Relaxed point defects in BaSr2Sc2CuLiTe2O5 (I-4m2)

Each is one defect in a periodic cell, named by the atoms that it adds and removes. Nearby atoms may have rearranged, and its site needn't be the most stable one. Unless it was free, the lattice is the bulk crystal's, which may come from another functional.

One Cu vacancy (Ba9Cu8Li9O45Sc18Sr18Te18, charge -1), relaxed in r2SCAN:
125
Lattice="12.5737 0 0 0 12.5737 0 6.2868 6.2868 14.1469" pbc="T T T"
Ba 2.087 2.095 0.002
Ba 10.491 2.095 0.013
O 4.201 8.382 0.004
O 8.377 8.383 0.005
Ba 2.094 10.474 0.001
Ba 10.483 10.474 0.001
Sc 4.196 4.188 2
Sc 8.384 4.188 1.999
Sc 12.576 4.196 2.007
Sc 4.195 8.382 2.003
Sc 8.383 8.382 2.004
Sc 12.576 8.383 1.995
Sc 4.195 12.575 2
Sc 8.384 12.576 2
Sc 12.576 12.567 2.006
O 12.58 2.095 2.234
O 2.104 4.191 2.22
O 10.474 4.195 2.221
O 12.576 6.293 2.217
O 2.101 8.38 2.242
O 10.477 8.379 2.243
O 12.577 10.472 2.218
O 2.104 12.575 2.221
O 10.475 12.572 2.223
O 4.197 2.095 2.268
O 8.379 2.095 2.27
O 6.29 4.186 2.257
O 4.195 6.284 2.267
O 8.384 6.285 2.269
O 6.289 8.384 2.258
O 4.199 10.48 2.268
O 8.381 10.481 2.269
O 6.289 12.576 2.257
Sr 2.09 2.096 3.739
Sr 6.287 2.095 3.749
Sr 10.49 2.097 3.731
Sr 2.087 6.279 3.739
Sr 6.289 6.279 3.739
Sr 10.491 6.281 3.742
Sr 2.089 10.484 3.733
Sr 6.289 10.487 3.745
Sr 10.49 10.482 3.735
Te 12.578 4.199 5.343
Te 12.575 12.562 5.341
Te 4.189 8.383 5.436
Te 8.389 8.383 5.438
Te 12.577 8.381 5.419
Te 4.179 4.18 5.454
Te 8.398 4.181 5.453
Te 4.18 12.584 5.451
Te 8.394 12.584 5.453
Cu 12.576 6.252 7.013
Cu 12.576 10.511 7.014
Li 10.565 4.106 7.072
Li 14.587 4.106 7.072
Li 6.288 4.179 7.072
Cu 4.183 6.28 7.071
Cu 8.391 6.28 7.072
Li 6.287 8.382 7.071
Li 10.493 8.382 7.071
Li 14.66 8.382 7.071
Cu 4.183 10.487 7.07
Cu 8.39 10.487 7.073
Li 6.286 12.586 7.072
Li 10.564 12.658 7.072
Li 14.587 12.656 7.072
Cu 4.157 14.669 7.13
Cu 8.418 14.67 7.132
Te 6.286 6.283 8.707
Te 10.491 6.272 8.69
Te 14.658 6.273 8.691
Te 6.287 10.48 8.706
Te 10.491 10.492 8.69
Te 14.661 10.49 8.69
Te 6.29 14.671 8.723
Te 10.471 14.669 8.802
Te 14.679 14.665 8.801
Sr 8.39 8.38 10.404
Sr 12.577 8.382 10.396
Sr 16.758 8.379 10.395
Sr 8.391 12.583 10.409
Sr 12.575 12.583 10.403
Sr 16.759 12.582 10.412
Sr 8.39 16.754 10.405
Sr 12.575 16.753 10.407
Sr 16.76 16.757 10.405
O 8.386 6.288 11.875
O 12.575 6.289 11.874
O 16.764 6.29 11.876
O 6.284 8.381 11.886
O 10.483 8.381 11.886
O 14.67 8.381 11.887
O 8.386 10.474 11.874
O 12.575 10.475 11.873
O 16.764 10.47 11.875
O 6.288 12.569 11.899
O 10.481 12.566 11.921
O 14.667 12.567 11.922
O 8.377 14.67 11.926
O 12.575 14.667 11.909
O 16.773 14.671 11.926
O 6.287 16.766 11.9
O 10.478 16.77 11.922
O 14.67 16.77 11.922
Sc 6.289 6.288 12.139
Sc 10.482 6.288 12.144
Sc 14.668 6.288 12.144
Sc 6.289 10.476 12.14
Sc 10.481 10.476 12.143
Sc 14.668 10.476 12.143
Sc 6.288 14.668 12.149
Sc 10.474 14.668 12.136
Sc 14.677 14.668 12.137
O 6.288 6.294 14.138
O 10.491 6.298 14.145
O 14.661 6.298 14.145
Ba 12.576 8.382 14.144
O 6.288 10.469 14.139
O 10.492 10.465 14.145
O 14.66 10.465 14.144
Ba 8.382 12.575 14.141
Ba 12.576 12.583 14.141
Ba 16.77 12.576 14.139
O 6.289 14.668 14.145
Ba 12.575 16.755 14.137

One Sc vacancy (Ba9Cu9Li9O45Sc17Sr18Te18, charge -3), loosely relaxed in r2SCAN:
125
Lattice="12.5737 0 0 0 12.5737 0 6.2868 6.2868 14.1469" pbc="T T T"
Ba 6.284 2.124 0
O 4.234 4.233 0.002
O 8.342 4.227 0.002
Ba 2.122 6.286 0.006
Ba 6.285 6.286 0.034
Ba 10.447 6.287 0.008
O 4.23 8.342 0.002
O 8.344 8.346 0.002
Ba 6.285 10.448 0.002
Ba 1.905 1.909 0.182
Ba 10.657 1.913 0.171
Ba 1.906 10.657 0.177
Ba 10.66 10.66 0.173
Sc 4.18 4.181 2.003
Sc 8.391 4.181 2.003
Sc 12.572 4.241 1.994
Sc 12.572 8.331 1.994
Sc 4.18 8.391 2.003
Sc 8.391 8.392 2.003
Sc 4.237 12.572 1.989
Sc 8.333 12.573 1.99
O 12.573 2.279 2.225
O 2.115 4.237 2.239
O 10.457 4.233 2.24
O 2.115 8.335 2.239
O 10.457 8.338 2.241
O 12.573 10.293 2.225
O 2.274 12.573 2.205
O 10.296 12.574 2.206
O 4.231 2.115 2.261
O 8.343 2.115 2.26
O 6.286 4.206 2.274
O 4.209 6.286 2.296
O 8.364 6.286 2.296
O 6.286 8.366 2.274
O 4.23 10.458 2.262
O 8.344 10.458 2.263
O 12.573 6.286 2.385
O 6.285 12.573 2.355
Sr 1.985 1.983 3.631
Sr 10.588 1.981 3.633
Sr 1.984 10.592 3.629
Sr 10.588 10.593 3.633
Sr 6.287 2.103 3.741
Sr 2.104 6.286 3.748
Sr 6.286 6.287 3.735
Sr 10.468 6.286 3.746
Sr 6.287 10.47 3.741
Te 4.174 4.168 5.431
Te 8.396 4.171 5.432
Te 4.174 8.403 5.433
Te 8.399 8.405 5.437
Te 12.572 4.181 5.461
Te 12.573 8.393 5.461
Te 4.182 12.573 5.46
Te 8.389 12.575 5.461
Te 12.572 12.573 5.52
Cu 4.189 6.286 7.039
Cu 8.381 6.286 7.039
Li 6.286 4.188 7.056
Li 10.478 4.179 7.073
Li 14.665 4.18 7.073
Cu 12.571 6.287 7.066
Li 6.285 8.385 7.054
Li 10.48 8.395 7.075
Li 14.666 8.394 7.073
Cu 4.188 10.486 7.079
Cu 8.381 10.488 7.081
Cu 12.573 10.474 7.109
Li 6.285 12.574 7.074
Li 10.467 12.574 7.1
Li 14.677 12.574 7.1
Cu 4.189 14.662 7.08
Cu 8.38 14.663 7.08
Cu 12.572 14.673 7.109
Te 6.287 6.288 8.685
Te 10.469 6.287 8.692
Te 14.676 6.288 8.693
Te 6.284 10.472 8.702
Te 10.472 10.477 8.728
Te 14.675 10.476 8.727
Te 6.286 14.674 8.705
Te 10.47 14.671 8.726
Te 14.674 14.672 8.728
Sr 8.394 8.393 10.44
Sr 12.571 8.385 10.403
Sr 16.753 8.394 10.442
Sr 8.384 12.573 10.41
Sr 12.572 12.574 10.443
Sr 16.76 12.573 10.408
Sr 8.394 16.754 10.44
Sr 12.571 16.761 10.401
Sr 16.752 16.752 10.442
O 8.407 6.287 11.837
O 12.573 6.286 11.817
O 16.739 6.287 11.833
O 6.283 12.573 11.842
O 16.76 14.645 11.85
O 6.287 8.407 11.856
O 10.5 8.386 11.868
O 14.644 8.385 11.867
O 8.385 10.5 11.851
O 12.572 10.478 11.873
O 16.76 10.501 11.852
O 10.476 12.573 11.894
O 14.668 12.573 11.896
O 8.385 14.648 11.852
O 12.572 14.67 11.874
O 6.287 16.74 11.855
O 10.501 16.761 11.869
O 14.642 16.761 11.866
Sc 6.285 6.286 12.046
Sc 10.485 6.287 12.142
Sc 14.66 6.287 12.141
Sc 6.285 10.486 12.145
Sc 6.285 14.662 12.144
Sc 10.465 10.466 12.165
Sc 14.679 10.465 12.164
Sc 10.465 14.681 12.164
Sc 14.679 14.681 12.164
O 6.285 6.285 13.958
O 10.56 6.285 14.122
O 14.588 6.286 14.123
O 6.284 10.556 14.126
O 6.286 14.591 14.126

One interstitial O atom (Ba9Cu9Li9O46Sc18Sr18Te18, charge -2), relaxed in r2SCAN:
127
Lattice="12.5737 0 0 0 12.5737 0 6.2868 6.2868 14.1469" pbc="T T T"
O 0.056 0.015 0.005
O 4.135 0.014 0.005
Ba 2.096 2.111 0.019
O 0.045 4.193 0.033
O 4.148 4.192 0.032
O 8.381 4.193 0.01
Ba 2.095 6.275 0.021
O 0.056 8.37 0.005
O 4.135 8.371 0.006
Ba 2.096 10.479 0.018
Ba 6.351 2.075 0.082
Ba 10.414 2.076 0.082
Ba 6.35 6.309 0.078
Ba 10.413 6.31 0.076
O 8.38 10.478 0.804
Sc 8.382 8.768 1.936
Sc 8.382 12.19 1.935
Sc 4.21 4.192 2.034
Sc 8.382 4.191 2.036
Sc 12.554 4.192 2.035
Sc 4.189 8.388 2.015
Sc 12.575 8.388 2.014
Sc 4.189 12.57 2.014
Sc 12.575 12.57 2.014
O 6.279 8.472 2.239
O 10.485 8.47 2.237
O 6.279 12.484 2.237
O 10.485 12.484 2.238
O 4.208 2.088 2.294
O 8.381 2.122 2.325
O 12.556 2.088 2.295
O 2.095 4.191 2.293
O 6.278 4.193 2.268
O 10.485 4.193 2.266
O 4.21 6.297 2.295
O 8.382 6.261 2.326
O 12.554 6.297 2.296
O 2.096 8.354 2.293
O 4.114 10.48 2.282
O 12.652 10.479 2.28
O 2.095 12.605 2.292
O 8.379 10.479 3.205
Sr 6.359 2.04 3.721
Sr 10.404 2.04 3.719
Sr 6.361 6.346 3.724
Sr 10.403 6.346 3.725
Sr 2.095 2.105 3.754
Sr 2.095 6.28 3.752
Sr 2.095 10.48 3.758
Sr 6.19 10.48 3.913
Sr 10.571 10.479 3.908
Te 4.217 4.192 5.441
Te 12.549 4.192 5.442
Te 8.383 4.195 5.493
Te 4.178 8.354 5.478
Te 12.588 8.355 5.476
Te 4.176 12.604 5.479
Te 12.584 12.603 5.475
Te 8.382 8.335 5.59
Te 8.381 12.622 5.59
Li 6.289 4.192 7.103
Li 10.475 4.192 7.102
Li 14.669 4.194 7.058
Cu 4.191 6.258 7.103
Cu 12.576 6.258 7.103
Li 6.269 8.355 7.136
Li 10.497 8.358 7.134
Li 14.67 8.372 7.108
Cu 4.181 10.48 7.071
Cu 8.383 10.478 7.118
Cu 12.582 10.481 7.073
Li 6.269 12.602 7.135
Li 10.494 12.602 7.134
Li 14.667 12.588 7.107
Cu 4.189 14.701 7.105
Cu 12.574 14.7 7.103
Cu 8.381 6.286 7.163
Cu 8.38 14.673 7.161
Te 14.668 6.278 8.716
Te 6.261 10.478 8.739
Te 10.503 10.482 8.74
Te 14.668 10.481 8.706
Te 14.664 14.681 8.716
Te 6.259 6.266 8.771
Te 10.501 6.27 8.766
Te 6.26 14.688 8.768
Te 10.499 14.687 8.767
Sr 8.382 8.405 10.413
Sr 12.578 8.387 10.438
Sr 16.759 8.387 10.438
Sr 8.381 12.553 10.411
Sr 12.578 12.572 10.439
Sr 16.759 12.572 10.441
Sr 8.381 16.767 10.415
Sr 12.592 16.767 10.436
Sr 16.746 16.767 10.434
O 14.669 8.409 11.807
O 14.668 12.551 11.805
O 8.382 6.305 11.855
O 12.558 6.294 11.899
O 16.78 6.293 11.898
O 6.299 8.393 11.902
O 10.464 8.392 11.901
O 8.382 10.481 11.886
O 12.567 10.479 11.901
O 16.77 10.478 11.903
O 6.3 12.567 11.9
O 10.462 12.567 11.901
O 8.382 14.656 11.854
O 12.558 14.667 11.898
O 16.78 14.669 11.899
O 6.316 16.766 11.905
O 10.446 16.766 11.903
O 14.669 16.766 11.859
Sc 6.301 6.312 12.139
Sc 10.463 6.312 12.139
Sc 6.301 14.647 12.14
Sc 10.463 14.647 12.14
Sc 14.669 6.302 12.196
Sc 6.278 10.48 12.183
Sc 10.485 10.48 12.182
Sc 14.669 10.481 12.154
Sc 14.668 14.658 12.197
O 14.671 6.668 14.109
O 14.668 14.29 14.109
Ba 12.377 16.765 14.062
Ba 16.96 16.766 14.065

One interstitial Te atom (Ba9Cu9Li9O45Sc18Sr18Te19, charge -2), loosely relaxed in r2SCAN:
127
Lattice="12.5737 0 0 0 12.5737 0 6.2868 6.2868 14.1469" pbc="T T T"
Sc 4.155 4.2 1.93
Sc 12.61 4.199 1.93
Sc 4.151 12.591 1.93
Sc 8.382 12.583 1.943
Sc 12.614 12.592 1.93
O 8.381 2.079 1.962
Sc 8.381 4.166 1.965
Sc 4.187 8.385 1.974
Sc 8.383 8.397 1.952
Sc 12.578 8.385 1.974
O 6.25 4.177 2.098
O 10.515 4.178 2.098
O 8.382 10.482 2.131
O 6.252 12.589 2.107
O 10.513 12.589 2.108
O 4.133 2.108 2.197
O 12.634 2.107 2.198
O 4.162 6.294 2.214
O 8.382 6.289 2.165
O 12.604 6.294 2.214
O 2.096 8.388 2.241
O 6.289 8.387 2.248
O 10.476 8.387 2.248
O 4.15 10.488 2.2
O 12.616 10.488 2.199
O 2.096 4.212 2.256
O 2.095 12.575 2.258
Sr 6.219 2.075 3.605
Sr 10.546 2.075 3.604
Sr 6.263 6.214 3.602
Sr 10.501 6.214 3.602
Sr 6.226 10.56 3.591
Sr 10.538 10.561 3.592
Sr 2.096 2.117 3.719
Sr 2.096 6.295 3.723
Sr 2.095 10.482 3.721
Te 8.383 3.766 5.041
Te 8.38 12.751 5.172
Te 4.217 4.214 5.427
Te 12.55 4.214 5.43
Te 4.247 8.384 5.417
Te 12.515 8.384 5.419
Te 4.204 12.59 5.415
Te 12.559 12.591 5.416
Te 8.381 9.561 5.573
Te 8.381 6.736 5.811
Li 14.67 4.224 7.042
Li 6.403 4.402 7.038
Li 10.359 4.401 7.037
Li 14.669 8.387 7.026
Cu 4.175 10.484 7.01
Cu 12.586 10.484 7.012
Li 6.417 12.637 7.004
Li 10.344 12.636 7.003
Li 14.669 12.603 7.037
Cu 4.193 6.308 7.086
Cu 12.571 6.308 7.089
Li 10.365 8.349 7.084
Li 6.397 8.351 7.084
Cu 4.21 14.688 7.061
Cu 12.552 14.69 7.063
Cu 8.381 15.804 7.726
Cu 8.38 10.517 7.84
Cu 8.381 5.628 8.039
Te 14.67 6.309 8.707
Te 14.67 10.5 8.676
Te 6.238 14.685 8.734
Te 10.524 14.684 8.735
Te 14.667 14.696 8.672
Te 6.133 10.54 8.81
Te 10.628 10.539 8.81
Te 6.103 6.386 8.937
Te 10.658 6.383 8.937
Sr 8.382 8.391 10.405
Sr 12.615 8.425 10.45
Sr 8.382 12.636 10.397
Sr 12.589 12.627 10.398
Sr 16.748 12.628 10.4
Sr 12.578 16.765 10.4
Sr 16.759 16.764 10.399
Sr 16.721 8.424 10.45
Sr 8.382 16.762 10.51
O 8.382 10.513 11.811
O 8.382 6.33 11.888
O 12.589 6.309 11.941
O 16.748 6.308 11.939
O 6.278 8.419 11.921
O 10.484 8.419 11.923
O 14.667 8.409 11.917
O 12.579 10.522 11.897
O 16.757 10.522 11.896
O 6.277 12.603 11.896
O 10.485 12.603 11.896
O 14.667 12.606 11.858
O 8.382 14.666 11.935
O 12.584 14.684 11.889
O 16.753 14.685 11.889
O 14.668 16.77 11.863
O 6.261 16.775 11.959
O 10.503 16.775 11.96
Sc 6.275 6.313 12.1
Sc 10.489 6.313 12.101
Sc 14.669 6.288 12.125
Sc 6.291 10.51 12.096
Sc 10.472 10.511 12.097
Sc 14.668 10.521 12.13
Sc 6.271 14.682 12.136
Sc 10.492 14.682 12.136
Sc 14.669 14.688 12.129
O 6.343 6.307 14.105
O 10.419 6.307 14.105
Ba 8.382 8.392 14.071
Ba 12.595 8.392 14.106
Ba 16.743 8.393 14.106
O 6.356 10.515 14.095
O 10.404 10.517 14.096
O 14.671 10.548 14.093
Ba 8.382 12.605 14.104
Ba 12.582 12.564 14.105
Ba 16.756 12.561 14.104
O 10.49 14.663 14.136
O 14.668 14.669 14.116
O 18.849 14.665 14.136
Ba 8.381 16.777 14.113
Ba 12.572 16.801 14.089
Ba 16.765 16.803 14.089
O 14.669 18.804 14.092

One interstitial Te atom (Ba9Cu9Li9O45Sc18Sr18Te19, charge -1, atomic moments summing to 0.5 μB), relaxed in r2SCAN:
127
Lattice="12.5737 0 0 0 12.5737 0 6.2868 6.2868 14.1469" pbc="T T T"
Sc 4.157 4.198 1.931
Sc 8.382 4.176 1.949
Sc 12.608 4.198 1.931
Sc 4.153 12.597 1.933
Sc 12.611 12.597 1.933
O 8.382 2.096 2.034
Sc 4.185 8.392 1.973
Sc 8.383 8.4 1.955
Sc 12.58 8.392 1.972
Sc 8.382 12.589 1.952
O 6.26 4.18 2.126
O 10.505 4.18 2.127
O 8.383 10.489 2.132
O 6.256 12.596 2.119
O 10.509 12.596 2.12
O 4.142 2.111 2.203
O 12.624 2.11 2.203
O 2.095 4.21 2.244
O 4.157 6.296 2.201
O 8.383 6.287 2.181
O 12.608 6.296 2.201
O 2.096 8.395 2.236
O 6.289 8.392 2.245
O 10.476 8.392 2.245
O 4.152 10.494 2.198
O 12.614 10.494 2.198
O 2.095 12.581 2.248
Sr 6.227 2.079 3.612
Sr 10.537 2.079 3.612
Sr 6.242 6.227 3.588
Sr 10.522 6.227 3.588
Sr 6.225 10.562 3.592
Sr 10.539 10.562 3.593
Sr 2.095 2.114 3.712
Sr 2.096 6.302 3.712
Sr 2.095 10.488 3.719
Te 8.383 3.75 5.179
Te 8.382 12.749 5.208
Te 4.202 4.219 5.413
Te 12.562 4.22 5.414
Te 4.24 8.388 5.41
Te 12.522 8.387 5.412
Te 4.201 12.596 5.414
Te 12.562 12.596 5.413
Te 8.382 9.573 5.588
Te 8.381 6.767 5.759
Li 14.668 4.225 7.045
Li 6.333 4.344 7.023
Li 10.43 4.344 7.024
Li 14.668 8.393 7.024
Cu 4.17 10.487 7.009
Cu 12.591 10.488 7.01
Li 6.392 12.628 7.005
Li 10.37 12.626 7.005
Li 14.668 12.599 7.041
Cu 4.201 14.7 7.046
Cu 12.56 14.701 7.046
Cu 4.182 6.31 7.065
Cu 12.58 6.309 7.067
Li 6.378 8.367 7.067
Li 10.383 8.366 7.067
Cu 8.382 15.646 7.677
Cu 8.381 10.554 7.845
Cu 8.382 5.645 7.991
Te 14.67 6.311 8.704
Te 14.668 10.498 8.68
Te 6.236 14.699 8.736
Te 10.527 14.696 8.736
Te 14.667 14.694 8.678
Te 6.13 10.541 8.813
Te 10.631 10.54 8.813
Te 6.122 6.34 8.902
Te 10.64 6.341 8.902
Sr 8.382 8.392 10.408
Sr 12.609 8.414 10.443
Sr 16.729 8.414 10.443
Sr 8.382 12.629 10.413
Sr 12.592 12.623 10.41
Sr 16.744 12.624 10.411
Sr 12.589 16.768 10.416
Sr 16.749 16.768 10.416
Sr 8.382 16.764 10.526
O 8.382 10.51 11.819
O 8.382 6.324 11.877
O 12.587 6.309 11.929
O 16.751 6.309 11.927
O 6.28 8.414 11.902
O 10.482 8.414 11.903
O 14.668 8.408 11.906
O 12.581 10.515 11.892
O 16.756 10.516 11.893
O 6.277 12.604 11.897
O 10.485 12.604 11.898
O 14.667 12.603 11.867
O 8.382 14.672 11.924
O 12.584 14.686 11.889
O 16.754 14.686 11.888
O 6.266 16.777 11.947
O 10.497 16.777 11.948
O 14.668 16.775 11.883
Sc 6.277 6.312 12.106
Sc 10.487 6.312 12.106
Sc 14.669 6.297 12.132
Sc 6.288 10.508 12.098
Sc 10.476 10.508 12.098
Sc 14.668 10.513 12.126
Sc 6.272 14.685 12.141
Sc 10.491 14.685 12.141
Sc 14.669 14.688 12.137
O 6.336 6.314 14.106
O 10.426 6.314 14.106
O 14.67 6.266 14.102
Ba 8.382 8.397 14.076
Ba 12.586 8.392 14.107
Ba 16.751 8.393 14.107
O 6.339 10.506 14.097
O 10.423 10.507 14.097
O 14.67 10.536 14.099
Ba 8.382 12.602 14.112
Ba 12.576 12.571 14.101
Ba 16.762 12.57 14.101
O 10.49 14.671 14.135
O 14.669 14.665 14.121
O 18.849 14.672 14.135
Ba 8.382 16.778 14.133
Ba 12.574 16.802 14.099
Ba 16.763 16.804 14.099

One interstitial Li atom (Ba9Cu9Li10O45Sc18Sr18Te18, charge +1), loosely relaxed in r2SCAN:
127
Lattice="12.5737 0 0 0 12.5737 0 6.2868 6.2868 14.1469" pbc="T T T"
O 4.186 4.187 0
Sc 4.187 4.187 2.004
Sc 8.377 4.188 1.993
Sc 12.572 4.188 1.991
Sc 4.188 8.375 1.994
Sc 8.365 8.363 1.956
Sc 12.587 8.363 1.955
Sc 4.187 12.575 1.994
Sc 8.364 12.588 1.956
Sc 12.585 12.587 1.955
O 10.474 4.186 2.244
O 10.475 8.366 2.189
O 8.362 10.476 2.201
O 12.589 10.475 2.201
O 10.474 12.589 2.189
O 4.19 2.093 2.271
O 8.37 2.092 2.274
O 12.575 2.091 2.275
O 2.09 4.189 2.251
O 6.283 4.189 2.252
O 4.189 6.283 2.272
O 8.372 6.286 2.273
O 12.576 6.285 2.271
O 2.091 8.371 2.25
O 6.286 8.373 2.251
O 4.189 10.475 2.259
O 2.089 12.576 2.253
O 6.285 12.578 2.252
Sr 10.477 10.479 3.441
Sr 2.092 2.093 3.738
Sr 6.283 2.094 3.743
Sr 10.47 2.09 3.716
Sr 2.091 6.284 3.739
Sr 6.285 6.286 3.741
Sr 10.473 6.285 3.711
Sr 2.09 10.473 3.711
Sr 6.286 10.475 3.714
Te 4.187 4.191 5.43
Te 8.382 4.189 5.435
Te 12.564 4.187 5.434
Te 4.187 8.377 5.421
Te 4.187 12.572 5.423
Te 8.429 8.434 5.482
Te 12.515 8.433 5.481
Te 8.429 12.517 5.479
Te 12.517 12.517 5.474
Li 10.464 10.464 6.131
Cu 4.183 10.474 7.036
Li 6.28 4.187 7.065
Li 10.474 4.188 7.061
Li 14.667 4.189 7.064
Cu 4.185 6.283 7.062
Cu 8.392 6.28 7.082
Cu 12.558 6.277 7.08
Li 6.27 8.391 7.073
Li 14.676 8.389 7.071
Li 6.269 12.562 7.073
Li 14.674 12.56 7.071
Cu 4.186 14.669 7.061
Cu 8.392 14.674 7.083
Cu 12.556 14.672 7.079
Li 10.477 8.21 7.191
Cu 8.259 10.482 7.216
Cu 12.678 10.476 7.208
Li 10.474 12.738 7.188
Te 6.284 6.286 8.69
Te 14.662 6.289 8.695
Te 6.243 10.476 8.742
Te 10.47 10.477 8.747
Te 14.697 10.472 8.737
Te 6.286 14.662 8.695
Te 14.661 14.663 8.693
Te 10.476 6.241 8.753
Te 10.475 14.712 8.756
Sr 8.366 8.37 10.412
Sr 12.576 8.37 10.418
Sr 16.763 8.369 10.407
Sr 8.365 12.576 10.417
Sr 12.577 12.576 10.418
Sr 16.762 12.582 10.404
Sr 8.366 16.761 10.406
Sr 12.58 16.761 10.407
Sr 16.761 16.762 10.368
O 8.378 6.282 11.867
O 12.568 6.281 11.868
O 16.76 6.277 11.869
O 6.28 8.38 11.886
O 10.469 8.38 11.888
O 14.667 8.38 11.884
O 8.379 10.472 11.866
O 12.567 10.473 11.865
O 16.759 10.477 11.886
O 6.277 12.569 11.887
O 10.47 12.566 11.887
O 14.668 12.569 11.884
O 8.379 14.668 11.867
O 12.568 14.668 11.866
O 16.76 14.673 11.87
O 6.275 16.761 11.891
O 10.472 16.759 11.915
O 14.67 16.761 11.893
Sc 6.288 6.291 12.123
Sc 10.473 6.281 12.138
Sc 14.658 6.291 12.124
Sc 6.279 10.475 12.137
Sc 10.473 10.474 12.149
Sc 14.664 10.475 12.14
Sc 6.289 14.66 12.122
Sc 10.473 14.664 12.139
Sc 14.657 14.659 12.123
Ba 16.764 16.764 14.017
O 6.302 6.308 14.118
O 10.473 6.293 14.141
O 14.646 6.307 14.119
Ba 8.392 8.391 14.138
Ba 12.556 8.391 14.132
Ba 16.759 8.384 14.134
O 6.287 10.473 14.139
O 14.659 10.475 14.141
Ba 8.391 12.559 14.133
Ba 12.556 12.558 14.13
Ba 16.76 12.564 14.137
O 6.301 14.643 14.118
O 14.647 14.644 14.119
O 10.475 14.655 14.142
Ba 8.384 16.761 14.134
Ba 12.562 16.762 14.132

One interstitial Ba atom (Ba10Cu9Li9O45Sc18Sr18Te18, charge +2), loosely relaxed in r2SCAN:
127
Lattice="12.5737 0 0 0 12.5737 0 6.2868 6.2868 14.1469" pbc="T T T"
O 4.145 4.145 0.04
O 8.468 4.166 0.022
O 12.488 4.175 0.007
Ba 6.256 2.12 0.077
Sc 12.566 8.349 1.949
Sc 4.164 8.374 1.941
Sc 12.569 12.575 1.942
Sc 4.154 4.138 1.996
Sc 8.385 4.165 2.003
Sc 12.541 4.164 1.997
Sc 8.344 8.349 1.954
Sc 4.161 12.571 1.972
Sc 8.355 12.567 1.952
O 6.251 8.359 2.107
O 2.063 4.135 2.23
O 6.271 4.12 2.201
O 4.158 6.257 2.177
O 8.357 6.254 2.22
O 10.461 8.349 2.241
O 2.074 8.358 2.173
O 4.161 10.474 2.222
O 8.354 10.465 2.207
O 12.562 10.464 2.207
O 2.069 12.567 2.233
O 6.267 12.577 2.213
O 10.461 12.557 2.194
O 4.17 2.064 2.278
O 8.369 2.064 2.277
O 12.541 2.066 2.266
O 10.461 4.159 2.29
O 12.554 6.26 2.253
Sr 10.46 10.488 3.481
Sr 2.123 6.205 3.64
Sr 6.188 6.166 3.608
Sr 2.107 10.471 3.614
Sr 6.228 10.48 3.575
Sr 2.069 2.056 3.713
Sr 6.277 2.062 3.737
Sr 10.448 2.061 3.705
Sr 10.449 6.241 3.683
Te 7.964 8.158 5.163
Te 12.82 8.223 5.262
Te 4.221 8.333 5.277
Te 8.368 4.141 5.431
Te 12.55 4.065 5.383
Te 4.166 4.152 5.415
Te 4.174 12.568 5.405
Te 8.425 12.472 5.483
Te 12.487 12.504 5.469
Cu 7.379 10.368 6.45
Cu 13.333 10.4 6.544
Ba 10.259 9.403 6.681
Cu 12.573 6.097 6.902
Cu 4.275 10.432 6.91
Li 6.267 4.173 7.045
Li 14.644 4.153 7.029
Cu 4.205 6.24 7.008
Cu 8.341 6.275 7.02
Li 15.031 8.326 7.014
Li 10.465 4.242 7.055
Li 6.109 8.262 7.111
Li 6.229 12.643 7.086
Li 14.686 12.629 7.072
Cu 8.375 14.641 7.102
Cu 12.548 14.623 7.123
Cu 4.18 14.652 7.073
Li 10.48 12.647 7.302
Li 12.818 8.283 7.966
Te 10.523 6.534 8.53
Te 14.623 6.305 8.643
Te 6.278 6.258 8.701
Te 14.676 10.412 8.663
Te 6.266 10.452 8.694
Te 6.274 14.679 8.709
Te 14.655 14.678 8.71
Te 10.464 14.772 8.752
Te 10.563 10.708 9.297
Sr 16.759 8.379 10.421
Sr 16.757 12.589 10.407
Sr 8.365 16.797 10.391
Sr 12.555 16.809 10.403
Sr 16.754 16.779 10.373
Sr 8.372 8.431 10.468
Sr 8.328 12.627 10.471
Sr 12.632 12.661 10.52
Sr 12.541 8.446 10.707
O 8.369 6.306 11.828
O 16.749 6.29 11.848
O 16.753 10.486 11.813
O 16.753 14.704 11.834
O 10.457 16.806 11.836
O 12.555 6.294 11.888
O 6.266 8.397 11.876
O 14.681 8.395 11.911
O 6.247 12.583 11.883
O 14.694 12.586 11.902
O 8.355 14.71 11.866
O 12.57 14.727 11.895
O 6.265 16.781 11.878
O 14.665 16.787 11.862
O 10.443 8.395 11.98
O 8.335 10.511 11.982
Sc 6.276 6.299 12.111
Sc 14.661 6.294 12.139
O 12.597 10.515 12.067
O 10.46 12.63 12.067
Sc 6.262 14.687 12.116
Sc 10.454 14.705 12.133
Sc 14.676 14.697 12.128
Sc 10.447 6.298 12.163
Sc 6.253 10.488 12.172
Sc 10.446 10.532 12.203
Sc 14.69 10.493 12.199
Ba 16.756 16.763 14.046
O 6.278 6.298 14.105
O 14.662 6.289 14.12
Ba 8.366 8.405 14.131
Ba 16.752 8.366 14.135
Ba 8.376 12.573 14.135
Ba 12.536 12.573 14.13
Ba 16.75 12.586 14.134
O 14.7 14.678 14.112
O 18.818 14.661 14.11
O 10.43 14.759 14.113
Ba 12.553 16.749 14.092
Ba 8.355 16.752 14.099
O 10.436 18.844 14.139
